Relaxed surfaces of InNFH (Pmn21)

Miller indices refer to the conventional cell with roughly a = 3.4 Å, b = 4.8 Å, c = 5.3 Å. A slab's termination, or an adsorbate's site, needn't be the most stable one. Unless it was free, the lattice is the bulk crystal's, which may come from another functional.

A (110) slab (8 F, 8 H, 8 In and 8 N atoms), relaxed in r2SCAN+rVV10:
32
Lattice="5.4149 0 0 0 5.8409 0 0 0 24.2236" pbc="T T F"
H 4.945 2.486 6.463
N 4.248 3.157 6.788
F 3.732 0.264 7.59
H 2.328 4.697 7.781
In 2.814 2.167 7.908
In 5.152 4.452 8.118
N 1.814 4.043 8.379
F 1.113 1.157 8.704
F 3.76 2.221 9.926
N 4.582 4.995 10.093
In 2.52 4.491 10.345
H 5.082 4.329 10.686
In 5.392 1.038 10.801
H 2.476 1.029 11
F 1.116 3.072 11.17
N 1.884 0.32 11.443
N 4.591 1.319 12.78
F 3.823 4.408 13.053
H 5.183 0.61 13.224
In 2.685 0.601 13.423
H 2.374 3.151 13.537
In 5.228 2.989 13.878
N 1.875 2.485 14.131
F 1.053 5.259 14.297
F 3.821 0.482 15.52
N 4.521 3.437 15.845
In 2.444 3.028 16.106
In 0.107 5.313 16.316
H 5.035 2.783 16.442
F 1.025 1.375 16.634
N 1.54 4.323 17.436
H 2.238 4.994 17.761

A (120) slab (18 F, 18 H, 18 In and 18 N atoms), relaxed in r2SCAN+rVV10 with the first 24 atoms held:
72
Lattice="5.4149 0 0 0 8.4596 0 0 0 30.8011" pbc="T T F"
N 4.546 3.496 13.043
F 1.023 7.755 12.998
H 2.399 5.533 13.161
In 5.272 5.476 13.247
In 2.564 3.083 13.669
H 5.106 3.027 13.755
F 3.73 0.804 13.918
N 1.839 5.064 13.873
F 1.023 2.247 14.94
N 4.546 6.447 14.985
H 2.399 0.024 15.103
In 5.272 8.427 15.189
In 2.564 6.034 15.612
H 5.106 5.978 15.698
N 1.839 8.015 15.816
F 3.73 3.756 15.861
N 4.546 0.938 16.928
F 1.023 5.198 16.883
H 2.399 2.976 17.046
In 5.272 2.919 17.132
In 2.564 0.526 17.554
H 5.106 0.469 17.64
N 1.839 2.507 17.758
F 3.73 6.707 17.803
H 4.809 2.899 6.237
N 4.141 3.557 6.638
F 0.189 7.101 7.18
H 2.314 5.042 7.321
In 5.207 5.001 7.66
In 2.842 2.683 8.009
F 3.707 0.728 8.143
N 1.818 4.593 8.097
F 1.111 1.763 8.783
In 5.239 8.053 9.14
H 2.379 8.154 9.223
N 4.482 6.013 9.374
In 2.461 5.697 9.8
F 3.831 3.23 9.937
N 1.784 7.682 9.91
H 5.005 5.629 10.159
N 4.558 0.488 11.004
F 1.034 4.83 11.147
H 2.424 2.567 11.188
In 5.275 2.434 11.345
In 2.591 0.076 11.707
H 5.136 8.411 11.657
N 1.871 2.091 11.904
F 3.657 6.426 12.093
F 0.95 8.036 18.708
N 4.578 3.911 18.897
In 5.298 5.927 19.094
H 2.428 6.05 19.144
In 2.568 3.568 19.456
H 5.131 3.435 19.613
F 3.742 1.173 19.654
N 1.851 5.514 19.797
H 2.298 0.373 20.642
F 1.123 2.772 20.864
N 4.491 6.78 20.891
In 5.169 0.305 21.001
N 1.774 8.449 21.427
H 5.087 6.308 21.578
In 2.532 6.409 21.661
F 3.819 4.239 22.018
N 4.525 1.409 22.704
F 1 5.274 22.658
In 0.134 3.319 22.793
In 2.5 1.001 23.141
H 5.022 0.961 23.48
F 2.896 7.361 23.621
N 1.433 2.446 24.164
H 2.101 3.103 24.564
